Relaxed surfaces of Fe7Au (Im-3m)

Miller indices refer to the conventional cell with roughly a = 5.9 Å. A slab's termination, or an adsorbate's site, needn't be the most stable one. Unless it was free, the lattice is the bulk crystal's, which may come from another functional.

A (110) slab (3 Au and 21 Fe atoms, net moment 59.7 μB), relaxed in r2SCAN with the first 8 atoms held:
24
Lattice="5.0871 0 0 -1.6957 4.7962 0 0 0 24.604" pbc="T T F"
Au 0 0 11.264
Fe 2.544 0 11.264
Fe -0.848 2.398 11.264
Fe 1.696 2.398 11.264
Fe 0.848 1.199 13.34
Fe 3.391 1.199 13.34
Fe 0 3.597 13.34
Fe 2.544 3.597 13.34
Au 1.696 2.398 6.818
Fe 0 0 7.207
Fe 2.544 0 7.346
Fe -0.848 2.398 7.346
Fe 0.898 1.27 9.118
Fe 2.493 3.526 9.118
Fe 3.419 1.179 9.263
Fe -0.028 3.617 9.263
Fe 0 0 15.395
Fe 2.544 0 15.383
Fe -0.848 2.398 15.383
Au 1.696 2.398 15.463
Fe 3.366 1.217 17.357
Fe 0.026 3.579 17.357
Fe 0.756 1.069 17.508
Fe 2.636 3.727 17.508

A (110) slab (6 Au and 42 Fe atoms, net moment 119.8 μB), relaxed in r2SCAN:
48
Lattice="5.0871 0 0 -1.6957 9.5923 0 0 0 26.6808" pbc="T T F"
Au 2.552 3.574 7.158
Fe 0.021 3.6 7.401
Fe 3.504 5.939 7.405
Fe 1.63 1.184 7.485
Au 0.097 7.27 8.765
Fe 3.551 2.289 9.148
Fe 0.144 0.052 9.239
Fe 1.7 4.925 9.189
Fe 0.954 2.429 9.324
Fe -0.824 4.79 9.306
Fe 2.621 7.272 9.315
Fe 1.018 9.582 9.296
Fe 4.332 1.268 11.206
Fe 2.662 3.569 11.152
Fe 0.847 6.108 11.167
Fe -0.691 8.33 11.157
Fe 1.818 1.213 11.279
Fe 0.088 3.637 11.288
Fe 3.423 6.007 11.285
Fe 1.831 8.433 11.287
Au 0.12 0.013 13.29
Fe 2.654 0.015 13.289
Fe 0.951 2.419 13.289
Fe 3.489 2.431 13.289
Fe -0.761 4.835 13.289
Au 1.781 4.816 13.289
Fe 0.082 7.222 13.29
Fe 2.622 7.22 13.29
Fe 1.818 1.213 15.299
Fe 0.087 3.637 15.29
Fe 3.423 6.007 15.294
Fe 1.83 8.434 15.293
Fe 4.332 1.269 15.372
Fe 2.663 3.569 15.425
Fe 0.848 6.107 15.412
Fe -0.692 8.329 15.423
Fe 0.14 0.055 17.34
Fe 0.954 2.43 17.251
Fe -0.821 4.789 17.274
Fe 2.622 7.273 17.264
Fe 1.015 9.586 17.285
Fe 3.551 2.291 17.43
Fe 1.702 4.925 17.39
Au 0.098 7.271 17.813
Fe 1.62 1.186 19.094
Fe 0.024 3.589 19.178
Fe 3.505 5.94 19.173
Au 2.557 3.574 19.421

A (100) slab (4 Au and 28 Fe atoms, net moment 80.1 μB), relaxed in r2SCAN with the first 16 atoms held:
32
Lattice="5.8741 0 0 0 5.8741 0 0 0 24.4996" pbc="T T F"
Au 0 0 10.047
Fe 2.937 0 10.047
Fe 0 2.937 10.047
Fe 2.937 2.937 10.047
Fe 1.469 1.469 11.516
Fe 4.406 1.469 11.516
Fe 1.469 4.406 11.516
Fe 4.406 4.406 11.516
Fe 0 0 12.984
Fe 2.937 0 12.984
Fe 0 2.937 12.984
Au 2.937 2.937 12.984
Fe 1.469 1.469 14.453
Fe 4.406 1.469 14.453
Fe 1.469 4.406 14.453
Fe 4.406 4.406 14.453
Au 2.937 2.937 6.864
Fe 2.937 0 7.222
Fe 0 2.937 7.222
Fe 0 0 7.326
Fe 1.522 1.522 8.548
Fe 4.352 1.522 8.548
Fe 1.522 4.352 8.548
Fe 4.352 4.352 8.548
Fe 2.937 2.937 15.801
Fe 2.937 0 15.902
Fe 0 2.937 15.902
Au 0 0 16.102
Fe 1.651 1.651 17.3
Fe 4.223 1.651 17.3
Fe 1.651 4.223 17.3
Fe 4.223 4.223 17.3

A (310) slab (6 Au and 42 Fe atoms, net moment 120.9 μB), relaxed in r2SCAN with the first 16 atoms held:
48
Lattice="5.8741 0 0 -2.937 9.2877 0 0 0 24.4365" pbc="T T F"
Fe 1.469 1.858 10.825
Fe 4.406 1.858 10.825
Fe 0 6.501 10.825
Fe 2.937 6.501 10.825
Fe 0 0 11.754
Au 2.937 0 11.754
Fe -1.469 4.644 11.754
Fe 1.469 4.644 11.754
Fe 0 2.786 12.683
Fe 2.937 2.786 12.683
Fe -1.469 7.43 12.683
Fe 1.469 7.43 12.683
Fe 1.469 0.929 13.611
Fe 4.406 0.929 13.611
Fe 0 5.573 13.611
Au 2.937 5.573 13.611
Fe 1.557 0.151 7.334
Fe 4.317 0.151 7.334
Fe 0 4.675 7.326
Fe 2.937 4.701 7.298
Au 2.937 7.383 7.648
Fe 1.569 2.746 7.985
Fe 4.305 2.746 7.985
Fe 0 7.451 8.057
Fe 0 0.976 8.995
Fe -1.499 5.639 8.995
Fe 1.499 5.639 8.995
Fe 2.937 0.941 9.058
Fe -1.55 8.31 9.824
Fe 1.55 8.31 9.824
Au 0 3.709 9.87
Fe 2.937 3.718 9.917
Fe 1.419 3.644 14.522
Fe 4.455 3.644 14.522
Fe 2.937 8.343 14.54
Fe 0 8.364 14.46
Fe 2.937 1.811 15.47
Fe -1.4 6.55 15.477
Fe 1.4 6.55 15.477
Au 0 1.682 15.666
Fe 0 4.659 16.334
Fe 2.937 4.706 16.266
Fe -1.372 9.028 16.367
Fe 1.372 9.028 16.367
Fe 1.589 2.933 17.175
Fe 4.285 2.933 17.175
Fe 2.937 7.18 17.193
Au 0 7.129 17.617

A (211) slab (5 Au and 35 Fe atoms, net moment 99.8 μB), relaxed in r2SCAN with the first 16 atoms held:
40
Lattice="5.0871 0 0 0 8.3072 0 0 0 25.0114" pbc="T T F"
Fe 0 0 10.707
Fe 2.544 0 10.707
Au 0 4.154 10.707
Fe 2.544 4.154 10.707
Fe 0.848 2.077 11.906
Fe 3.391 2.077 11.906
Fe 0.848 6.23 11.906
Fe 3.391 6.23 11.906
Au 1.696 0 13.105
Fe 4.239 0 13.105
Fe 1.696 4.154 13.105
Fe 4.239 4.154 13.105
Fe 0 2.077 14.304
Fe 2.544 2.077 14.304
Fe 0 6.23 14.304
Fe 2.544 6.23 14.304
Fe 4.964 2.121 7.332
Fe 2.33 2.283 7.297
Fe 2.33 6.024 7.297
Fe 4.964 6.186 7.332
Au 3.413 0 7.815
Fe 0.906 4.154 8.253
Fe 0.883 0 8.422
Fe 3.432 4.154 8.408
Fe 4.159 1.98 9.525
Fe 4.159 6.328 9.525
Fe 1.65 2.078 9.562
Fe 1.65 6.229 9.562
Fe 3.355 0 15.476
Fe 0.871 4.154 15.472
Au 3.418 4.154 15.521
Fe 0.812 0 15.55
Fe 1.658 2.099 16.706
Fe 1.658 6.209 16.706
Fe 4.198 1.974 16.768
Fe 4.198 6.333 16.768
Fe 0.048 4.154 17.671
Fe 2.696 0 17.777
Fe 2.501 4.154 17.907
Au 0.184 0 18.028

A (321) slab (7 Au and 49 Fe atoms, net moment 140.2 μB), relaxed in r2SCAN with the first 20 atoms held:
56
Lattice="5.0871 0 0 -1.6957 12.6895 0 0 0 25.2094" pbc="T T F"
Au 0 2.719 11.035
Fe 2.544 2.719 11.035
Fe -0.848 9.064 11.035
Fe 1.696 9.064 11.035
Fe 0.848 0.453 11.82
Fe 3.391 0.453 11.82
Fe 0 6.798 11.82
Fe 2.544 6.798 11.82
Fe 0.848 4.532 12.605
Fe 3.391 4.532 12.605
Au 0 10.877 12.605
Fe 2.544 10.877 12.605
Fe 1.696 2.266 13.39
Fe 4.239 2.266 13.39
Fe 0.848 8.611 13.39
Fe 3.391 8.611 13.39
Fe 0 0 14.175
Fe 2.544 0 14.175
Fe -0.848 6.345 14.175
Au 1.696 6.345 14.175
Fe -0.185 1.414 7.309
Fe 2.285 1.502 7.339
Au 1.632 11.79 7.576
Fe 2.31 5.255 8.058
Fe -0.156 5.36 8.093
Fe -0.893 11.877 8.116
Fe 0.882 3.208 8.609
Fe 3.404 3.181 8.753
Fe 0.004 9.571 8.783
Fe 2.56 9.721 8.847
Au 3.45 7.359 9.09
Fe 4.133 0.839 9.45
Fe 1.626 0.961 9.54
Fe 0.904 7.208 9.584
Fe 0.894 11.385 10.162
Fe 1.648 4.971 10.31
Fe 4.163 5.056 10.289
Fe 3.419 11.368 10.341
Fe 2.551 4.041 14.93
Fe 0.004 4.073 14.948
Fe 1.663 10.41 14.933
Fe -0.878 10.399 14.991
Fe 0.89 1.779 15.683
Fe -0.036 8.127 15.734
Au 3.443 1.771 15.768
Fe 2.506 8.191 15.851
Fe 3.383 5.854 16.408
Fe -0.025 12.219 16.532
Fe 0.79 5.801 16.587
Fe 2.516 12.087 16.569
Fe 1.713 3.532 17.193
Fe 1.015 9.951 17.201
Fe 4.313 3.728 17.292
Au 3.591 9.913 17.424
Fe 0.061 1.38 17.847
Fe 2.507 1.319 18.099

A (411) slab (8 Au and 56 Fe atoms, net moment 161.5 μB), relaxed in r2SCAN with the first 24 atoms held:
64
Lattice="8.3072 0 0 -4.1536 8.8111 0 0 0 24.604" pbc="T T F"
Fe 0 1.958 10.571
Au 4.154 1.958 10.571
Fe -2.077 6.364 10.571
Fe 2.077 6.364 10.571
Fe 2.077 3.916 11.264
Fe 6.23 3.916 11.264
Fe 0 8.322 11.264
Fe 4.154 8.322 11.264
Fe 2.077 1.469 11.956
Fe 6.23 1.469 11.956
Au 0 5.874 11.956
Fe 4.154 5.874 11.956
Fe 0 3.427 12.648
Fe 4.154 3.427 12.648
Fe -2.077 7.832 12.648
Fe 2.077 7.832 12.648
Au 0 0.979 13.34
Fe 4.154 0.979 13.34
Fe -2.077 5.385 13.34
Fe 2.077 5.385 13.34
Fe 2.077 2.937 14.033
Fe 6.23 2.937 14.033
Fe 0 7.343 14.033
Fe 4.154 7.343 14.033
Fe 4.154 5.208 7.184
Fe 2.124 1.192 7.288
Fe 6.183 1.192 7.288
Fe 0 5.554 7.33
Au 0 2.987 7.496
Fe -1.863 7.471 7.885
Fe 1.863 7.471 7.885
Fe 4.154 2.903 7.956
Fe 4.154 0.394 8.411
Fe 0 0.582 8.517
Fe -2.11 4.922 8.518
Fe 2.11 4.922 8.518
Au 4.154 6.916 9.031
Fe 1.978 2.493 9.206
Fe 6.329 2.493 9.206
Fe 0 6.848 9.27
Fe 0 4.343 9.79
Fe 2.073 0.015 9.887
Fe 6.235 0.015 9.887
Fe 4.154 4.45 9.9
Fe 0 4.902 14.667
Au 4.154 4.874 14.741
Fe 2.174 0.465 14.763
Fe 6.133 0.465 14.763
Fe 4.154 2.372 15.38
Fe 0 2.516 15.429
Fe -2.082 6.814 15.361
Fe 2.082 6.814 15.361
Fe 0 0.029 16.036
Fe -1.992 4.399 16.17
Fe 1.992 4.399 16.17
Au 4.154 0.078 16.558
Fe 2.049 1.954 16.694
Fe 6.258 1.954 16.694
Fe 0 6.256 16.653
Fe 4.154 6.446 16.797
Fe 4.154 3.832 17.268
Fe -2.262 8.028 17.335
Fe 2.262 8.028 17.335
Au 0 3.725 17.693

A (110) slab (3 Au and 21 Fe atoms, net moment 57 μB), relaxed in RPBE with the first 12 atoms held:
24
Lattice="5.1382 0 0 -1.7127 4.8443 0 0 0 24.7083" pbc="T T F"
Fe 0.767 1.084 5.832
Fe 2.659 3.76 5.832
Fe 3.414 1.219 5.987
Fe 0.012 3.625 5.987
Au 1.713 2.422 7.892
Fe 0 0 7.97
Fe 2.569 0 7.991
Fe -0.856 2.422 7.991
Fe 0.856 1.211 10.055
Fe 3.425 1.211 10.055
Fe 0 3.633 10.055
Fe 2.569 3.633 10.055
Fe 2.569 0 12.087
Fe -0.856 2.422 12.087
Fe 1.713 2.422 12.135
Au 0 0 12.221
Fe 3.457 1.189 14.142
Fe -0.031 3.655 14.142
Fe 0.922 1.304 14.34
Fe 2.504 3.541 14.34
Fe 2.569 0 16.078
Fe -0.856 2.422 16.078
Fe 0 0 16.25
Au 1.713 2.422 16.735

A (110) slab (3 Au and 21 Fe atoms, net moment 57 μB), relaxed in RPBE with the first 12 atoms held:
24
Lattice="5.1382 0 0 -1.7127 4.8443 0 0 0 24.7083" pbc="T T F"
Au 1.713 2.422 5.485
Fe 0 0 5.954
Fe 2.569 0 6.101
Fe -0.856 2.422 6.101
Fe 0.912 1.29 7.875
Fe 2.513 3.554 7.875
Fe 3.459 1.188 8.036
Fe -0.033 3.657 8.036
Au 0 0 10.055
Fe 2.569 0 10.055
Fe -0.856 2.422 10.055
Fe 1.713 2.422 10.055
Fe 3.428 1.209 12.132
Fe -0.003 3.635 12.132
Fe 0.871 1.232 12.15
Fe 2.554 3.612 12.15
Fe 0 0 14.224
Fe 2.569 0 14.197
Fe -0.856 2.422 14.197
Au 1.713 2.422 14.323
Fe 3.416 1.218 16.205
Fe 0.01 3.626 16.205
Fe 0.764 1.081 16.371
Fe 2.661 3.764 16.371

A (110) slab with C added as an adsorbate (9 Au, 1 C and 63 Fe atoms, net moment 169.3 μB), relaxed in RPBE with the first 36 atoms held:
73
Lattice="-6.8509 4.8443 0 -1.7127 -9.6886 0 0 0 24.7083" pbc="T T F"
Au -6.851 -2.422 5.485
Au -1.713 -2.422 5.485
Au -3.425 2.422 5.485
Fe -3.425 -4.844 5.954
Fe -5.138 0 5.954
Fe 0 0 5.954
Fe -2.569 -7.266 6.101
Fe -5.995 -4.844 6.101
Fe -0.856 -4.844 6.101
Fe -4.282 -2.422 6.101
Fe -2.569 0 6.101
Fe -5.995 2.422 6.101
Fe -4.338 -6.134 7.875
Fe -7.652 -3.554 7.875
Fe -2.513 -3.554 7.875
Fe -6.05 -1.29 7.875
Fe -0.912 -1.29 7.875
Fe -4.226 1.29 7.875
Fe -1.746 -6.032 8.036
Fe -5.105 -3.657 8.036
Fe -3.459 -1.188 8.036
Fe -6.818 1.188 8.036
Fe -1.679 1.188 8.036
Fe -5.172 3.657 8.036
Fe -2.569 -7.266 10.055
Fe -5.995 -4.844 10.055
Au -3.425 -4.844 10.055
Fe -0.856 -4.844 10.055
Fe -6.851 -2.422 10.055
Fe -4.282 -2.422 10.055
Fe -1.713 -2.422 10.055
Au -5.138 0 10.055
Fe -2.569 0 10.055
Au 0 0 10.055
Fe -5.995 2.422 10.055
Fe -3.425 2.422 10.055
Fe -4.301 -6.089 12.146
Fe -1.708 -6.054 12.138
Fe -7.682 -3.604 12.146
Fe -5.133 -3.632 12.138
Fe -2.561 -3.628 12.143
Fe -3.426 -1.211 12.149
Fe -0.859 -1.221 12.143
Fe -6.845 1.207 12.149
Fe -1.712 1.206 12.138
Fe -5.138 3.628 12.138
Fe -6.002 -1.228 12.162
Fe -4.269 1.223 12.162
Fe -2.563 -7.27 14.196
Fe -3.431 -4.863 14.208
Fe -0.858 -4.851 14.237
Fe -8.548 -4.833 14.208
Fe -5.989 -4.849 14.196
Fe -4.275 -2.433 14.237
Au -1.706 -2.427 14.247
Fe -2.556 -0.003 14.237
Fe -5.989 2.426 14.237
Au -6.84 -2.42 14.334
Fe -5.133 -0.004 14.265
Au -3.424 2.411 14.334
Fe -3.419 -8.432 16.225
Fe -1.705 -6.111 16.225
Fe -6.796 -6.045 16.225
Fe -5.179 -3.654 16.225
Fe -2.727 -3.871 16.344
Fe -3.294 -1.304 16.268
Fe -0.685 -0.983 16.344
Fe -6.968 1.294 16.268
Fe -4.195 -5.947 16.387
Fe -7.78 -3.751 16.387
Fe -5.871 -1.051 16.389
Fe -4.392 1.041 16.389
C -1.708 -2.426 16.858

A (110) slab with C added as an adsorbate (9 Au, 1 C and 63 Fe atoms, net moment 169 μB), relaxed in RPBE with the first 36 atoms held:
73
Lattice="-6.8509 4.8443 0 -1.7127 -9.6886 0 0 0 24.7083" pbc="T T F"
Au -6.851 -2.422 5.485
Au -1.713 -2.422 5.485
Au -3.425 2.422 5.485
Fe -3.425 -4.844 5.954
Fe -5.138 0 5.954
Fe 0 0 5.954
Fe -2.569 -7.266 6.101
Fe -5.995 -4.844 6.101
Fe -0.856 -4.844 6.101
Fe -4.282 -2.422 6.101
Fe -2.569 0 6.101
Fe -5.995 2.422 6.101
Fe -4.338 -6.134 7.875
Fe -7.652 -3.554 7.875
Fe -2.513 -3.554 7.875
Fe -6.05 -1.29 7.875
Fe -0.912 -1.29 7.875
Fe -4.226 1.29 7.875
Fe -1.746 -6.032 8.036
Fe -5.105 -3.657 8.036
Fe -3.459 -1.188 8.036
Fe -6.818 1.188 8.036
Fe -1.679 1.188 8.036
Fe -5.172 3.657 8.036
Fe -2.569 -7.266 10.055
Fe -5.995 -4.844 10.055
Au -3.425 -4.844 10.055
Fe -0.856 -4.844 10.055
Fe -6.851 -2.422 10.055
Fe -4.282 -2.422 10.055
Fe -1.713 -2.422 10.055
Au -5.138 0 10.055
Fe -2.569 0 10.055
Au 0 0 10.055
Fe -5.995 2.422 10.055
Fe -3.425 2.422 10.055
Fe -4.292 -6.079 12.142
Fe -6.845 -6.038 12.115
Fe -7.692 -3.605 12.148
Fe -5.135 -3.634 12.139
Fe -3.432 -1.208 12.139
Fe -0.874 -1.238 12.148
Fe -4.274 1.237 12.142
Fe -1.722 1.195 12.115
Fe -1.707 -6.039 12.151
Fe -2.554 -3.611 12.17
Fe -6.013 -1.231 12.17
Fe -6.859 1.196 12.15
Fe -2.584 -7.299 14.139
Fe -5.984 2.457 14.139
Fe -3.432 -4.861 14.236
Fe -5.985 -4.842 14.207
Fe -4.284 -2.42 14.207
Fe -5.136 0.02 14.234
Fe -2.584 0.001 14.207
Fe -0.003 0.001 14.221
Fe -0.858 -4.843 14.286
Au -6.861 -2.443 14.342
Au -1.707 -2.398 14.341
Au -3.427 2.424 14.309
Fe -3.437 -8.435 16.207
Fe -1.868 -6.325 16.212
Fe -5.091 -3.581 16.24
Fe -3.478 -1.26 16.24
Fe -6.701 1.486 16.213
Fe -5.132 3.594 16.207
Fe -4.274 -5.942 16.393
Fe -7.772 -3.822 16.394
Fe -2.568 -3.85 16.352
Fe -6 -0.988 16.351
Fe -0.8 -1.02 16.395
Fe -4.296 1.102 16.393
C -0.859 -4.842 16.581

A (110) slab with O added as an adsorbate (9 Au, 63 Fe and 1 O atoms, net moment 171 μB), relaxed in RPBE with the first 36 atoms held:
73
Lattice="-6.8509 4.8443 0 -1.7127 -9.6886 0 0 0 24.7083" pbc="T T F"
Au -6.851 -2.422 5.485
Au -1.713 -2.422 5.485
Au -3.425 2.422 5.485
Fe -3.425 -4.844 5.954
Fe -5.138 0 5.954
Fe 0 0 5.954
Fe -2.569 -7.266 6.101
Fe -5.995 -4.844 6.101
Fe -0.856 -4.844 6.101
Fe -4.282 -2.422 6.101
Fe -2.569 0 6.101
Fe -5.995 2.422 6.101
Fe -4.338 -6.134 7.875
Fe -7.652 -3.554 7.875
Fe -2.513 -3.554 7.875
Fe -6.05 -1.29 7.875
Fe -0.912 -1.29 7.875
Fe -4.226 1.29 7.875
Fe -1.746 -6.032 8.036
Fe -5.105 -3.657 8.036
Fe -3.459 -1.188 8.036
Fe -6.818 1.188 8.036
Fe -1.679 1.188 8.036
Fe -5.172 3.657 8.036
Fe -2.569 -7.266 10.055
Fe -5.995 -4.844 10.055
Au -3.425 -4.844 10.055
Fe -0.856 -4.844 10.055
Fe -6.851 -2.422 10.055
Fe -4.282 -2.422 10.055
Fe -1.713 -2.422 10.055
Au -5.138 0 10.055
Fe -2.569 0 10.055
Au 0 0 10.055
Fe -5.995 2.422 10.055
Fe -3.425 2.422 10.055
Fe -3.419 -8.478 12.139
Fe -6.846 -6.056 12.133
Fe -1.71 -6.057 12.139
Fe -5.13 -3.639 12.137
Fe -3.423 -1.216 12.133
Fe -6.848 1.205 12.139
Fe -4.29 -6.077 12.155
Fe -7.694 -3.623 12.15
Fe -2.552 -3.618 12.155
Fe -6 -1.227 12.15
Fe -0.865 -1.232 12.153
Fe -4.265 1.226 12.153
Fe -2.554 -7.264 14.215
Fe -5.987 -4.858 14.202
Fe -3.407 -4.857 14.246
Fe -8.55 -4.839 14.238
Fe -4.267 -2.425 14.202
Fe -7.705 -0.015 14.215
Fe -5.139 -0.014 14.238
Fe -2.563 -0.009 14.192
Fe -5.984 2.419 14.192
Au -6.831 -2.437 14.295
Au -1.701 -2.427 14.318
Au -3.417 2.412 14.318
Fe -5.108 -3.655 16.191
Fe -3.409 -1.205 16.213
Fe -6.857 1.242 16.187
Fe -1.744 1.206 16.187
Fe -5.138 3.616 16.213
Fe -1.738 -6.038 16.303
Fe -4.219 -5.94 16.378
Fe -7.82 -3.738 16.441
Fe -2.656 -3.731 16.378
Fe -5.933 -1.07 16.441
Fe -0.759 -1.077 16.366
Fe -4.375 1.074 16.366
O -7.25 -2.14 17.346

A (110) slab with O added as an adsorbate (9 Au, 63 Fe and 1 O atoms, net moment 171 μB), relaxed in RPBE with the first 36 atoms held:
73
Lattice="-6.8509 4.8443 0 -1.7127 -9.6886 0 0 0 24.7083" pbc="T T F"
Au -6.851 -2.422 5.485
Au -1.713 -2.422 5.485
Au -3.425 2.422 5.485
Fe -3.425 -4.844 5.954
Fe -5.138 0 5.954
Fe 0 0 5.954
Fe -2.569 -7.266 6.101
Fe -5.995 -4.844 6.101
Fe -0.856 -4.844 6.101
Fe -4.282 -2.422 6.101
Fe -2.569 0 6.101
Fe -5.995 2.422 6.101
Fe -4.338 -6.134 7.875
Fe -7.652 -3.554 7.875
Fe -2.513 -3.554 7.875
Fe -6.05 -1.29 7.875
Fe -0.912 -1.29 7.875
Fe -4.226 1.29 7.875
Fe -1.746 -6.032 8.036
Fe -5.105 -3.657 8.036
Fe -3.459 -1.188 8.036
Fe -6.818 1.188 8.036
Fe -1.679 1.188 8.036
Fe -5.172 3.657 8.036
Fe -2.569 -7.266 10.055
Fe -5.995 -4.844 10.055
Au -3.425 -4.844 10.055
Fe -0.856 -4.844 10.055
Fe -6.851 -2.422 10.055
Fe -4.282 -2.422 10.055
Fe -1.713 -2.422 10.055
Au -5.138 0 10.055
Fe -2.569 0 10.055
Au 0 0 10.055
Fe -5.995 2.422 10.055
Fe -3.425 2.422 10.055
Fe -3.416 -8.477 12.137
Fe -6.85 -6.053 12.135
Fe -4.292 -6.071 12.146
Fe -1.713 -6.055 12.132
Fe -5.13 -3.63 12.136
Fe -3.426 -1.211 12.138
Fe -6.84 1.214 12.132
Fe -4.26 1.227 12.14
Fe -7.685 -3.613 12.15
Fe -2.546 -3.606 12.156
Fe -6.004 -1.234 12.157
Fe -0.872 -1.235 12.166
Fe -2.566 -7.254 14.208
Fe -8.554 -4.838 14.223
Fe -5.984 -4.84 14.192
Fe -3.413 -4.833 14.225
Fe -4.281 -2.419 14.213
Fe -7.688 0.003 14.166
Fe -5.128 0.007 14.225
Fe -2.554 0.001 14.201
Fe -5.995 2.42 14.205
Au -6.858 -2.42 14.334
Au -3.426 2.418 14.291
Au -1.719 -2.437 14.361
Fe -3.43 -8.444 16.201
Fe -6.824 -6.069 16.194
Fe -5.16 -3.619 16.222
Fe -3.423 -1.201 16.218
Fe -1.695 -6.057 16.263
Fe -4.213 -5.922 16.317
Fe -6.838 1.228 16.254
Fe -7.791 -3.762 16.382
Fe -5.853 -1.108 16.374
Fe -0.744 -1.046 16.357
Fe -4.348 1.121 16.367
Fe -2.699 -3.736 16.47
O -1.203 -4.577 17.371

A (110) slab with O added as an adsorbate (9 Au, 63 Fe and 1 O atoms, net moment 171 μB), relaxed in RPBE with the first 36 atoms held:
73
Lattice="-6.8509 4.8443 0 -1.7127 -9.6886 0 0 0 24.7083" pbc="T T F"
Au -6.851 -2.422 5.485
Au -1.713 -2.422 5.485
Au -3.425 2.422 5.485
Fe -3.425 -4.844 5.954
Fe -5.138 0 5.954
Fe 0 0 5.954
Fe -2.569 -7.266 6.101
Fe -5.995 -4.844 6.101
Fe -0.856 -4.844 6.101
Fe -4.282 -2.422 6.101
Fe -2.569 0 6.101
Fe -5.995 2.422 6.101
Fe -4.338 -6.134 7.875
Fe -7.652 -3.554 7.875
Fe -2.513 -3.554 7.875
Fe -6.05 -1.29 7.875
Fe -0.912 -1.29 7.875
Fe -4.226 1.29 7.875
Fe -1.746 -6.032 8.036
Fe -5.105 -3.657 8.036
Fe -3.459 -1.188 8.036
Fe -6.818 1.188 8.036
Fe -1.679 1.188 8.036
Fe -5.172 3.657 8.036
Fe -2.569 -7.266 10.055
Fe -5.995 -4.844 10.055
Au -3.425 -4.844 10.055
Fe -0.856 -4.844 10.055
Fe -6.851 -2.422 10.055
Fe -4.282 -2.422 10.055
Fe -1.713 -2.422 10.055
Au -5.138 0 10.055
Fe -2.569 0 10.055
Au 0 0 10.055
Fe -5.995 2.422 10.055
Fe -3.425 2.422 10.055
Fe -1.717 -6.049 12.131
Fe -5.137 -3.635 12.124
Fe -3.429 -1.208 12.135
Fe -6.85 1.21 12.138
Fe -1.71 1.211 12.124
Fe -5.146 3.636 12.131
Fe -4.305 -6.079 12.153
Fe -7.693 -3.603 12.153
Fe -2.555 -3.609 12.153
Fe -6.013 -1.232 12.153
Fe -0.874 -1.232 12.153
Fe -4.268 1.235 12.153
Fe -1.714 -9.677 14.22
Fe -2.575 -7.261 14.178
Fe -6.001 -4.84 14.178
Fe -3.437 -4.847 14.22
Fe -0.863 -4.836 14.206
Fe -4.286 -2.432 14.187
Fe -5.136 -0.001 14.234
Fe -2.561 0.007 14.187
Fe -6.005 2.426 14.206
Au -6.846 -2.408 14.334
Au -1.714 -2.422 14.334
Au -3.437 2.413 14.334
Fe -3.447 -8.445 16.212
Fe -1.749 -6.071 16.166
Fe -6.848 -6.016 16.166
Fe -5.176 -3.623 16.212
Fe -3.399 -1.23 16.157
Fe -6.966 1.292 16.282
Fe -4.215 -5.937 16.38
Fe -2.698 -3.757 16.37
Fe -7.797 -3.735 16.38
Fe -5.913 -1.121 16.429
Fe -0.782 -1.049 16.37
Fe -4.34 1.104 16.429
O -5.769 0.446 17.485

A (110) slab (9 Au and 63 Fe atoms, net moment 171.5 μB), relaxed in RPBE with the first 36 atoms held:
72
Lattice="-6.8509 4.8443 0 -1.7127 -9.6886 0 0 0 24.7083" pbc="T T F"
Au -6.851 -2.422 5.485
Au -1.713 -2.422 5.485
Au -3.425 2.422 5.485
Fe -3.425 -4.844 5.954
Fe -5.138 0 5.954
Fe 0 0 5.954
Fe -2.569 -7.266 6.101
Fe -5.995 -4.844 6.101
Fe -0.856 -4.844 6.101
Fe -4.282 -2.422 6.101
Fe -2.569 0 6.101
Fe -5.995 2.422 6.101
Fe -4.338 -6.134 7.875
Fe -7.652 -3.554 7.875
Fe -2.513 -3.554 7.875
Fe -6.05 -1.29 7.875
Fe -0.912 -1.29 7.875
Fe -4.226 1.29 7.875
Fe -1.746 -6.032 8.036
Fe -5.105 -3.657 8.036
Fe -3.459 -1.188 8.036
Fe -6.818 1.188 8.036
Fe -1.679 1.188 8.036
Fe -5.172 3.657 8.036
Fe -2.569 -7.266 10.055
Fe -5.995 -4.844 10.055
Au -3.425 -4.844 10.055
Fe -0.856 -4.844 10.055
Fe -6.851 -2.422 10.055
Fe -4.282 -2.422 10.055
Fe -1.713 -2.422 10.055
Au -5.138 0 10.055
Fe -2.569 0 10.055
Au 0 0 10.055
Fe -5.995 2.422 10.055
Fe -3.425 2.422 10.055
Fe -1.718 -6.052 12.133
Fe -5.138 -3.633 12.132
Fe -3.431 -1.207 12.134
Fe -6.85 1.211 12.133
Fe -1.713 1.211 12.132
Fe -5.144 3.637 12.133
Fe -4.3 -6.076 12.152
Fe -7.694 -3.609 12.152
Fe -2.556 -3.61 12.152
Fe -6.012 -1.231 12.152
Fe -0.874 -1.232 12.152
Fe -4.269 1.234 12.152
Fe -2.576 -7.262 14.196
Fe -6.001 -4.839 14.196
Fe -3.432 -4.841 14.225
Fe -0.864 -4.839 14.199
Fe -4.289 -2.42 14.197
Fe -5.144 0.004 14.228
Fe -2.574 0.006 14.197
Fe -0.006 0.005 14.225
Fe -6.002 2.427 14.199
Au -6.857 -2.415 14.327
Au -1.72 -2.417 14.326
Au -3.435 2.426 14.327
Fe -3.443 -8.463 16.208
Fe -6.85 -6.054 16.206
Fe -1.714 -6.056 16.206
Fe -5.157 -3.621 16.208
Fe -3.425 -1.211 16.203
Fe -6.872 1.226 16.21
Fe -4.197 -5.919 16.373
Fe -7.808 -3.759 16.373
Fe -2.672 -3.759 16.374
Fe -5.91 -1.074 16.38
Fe -0.772 -1.072 16.374
Fe -4.383 1.085 16.38
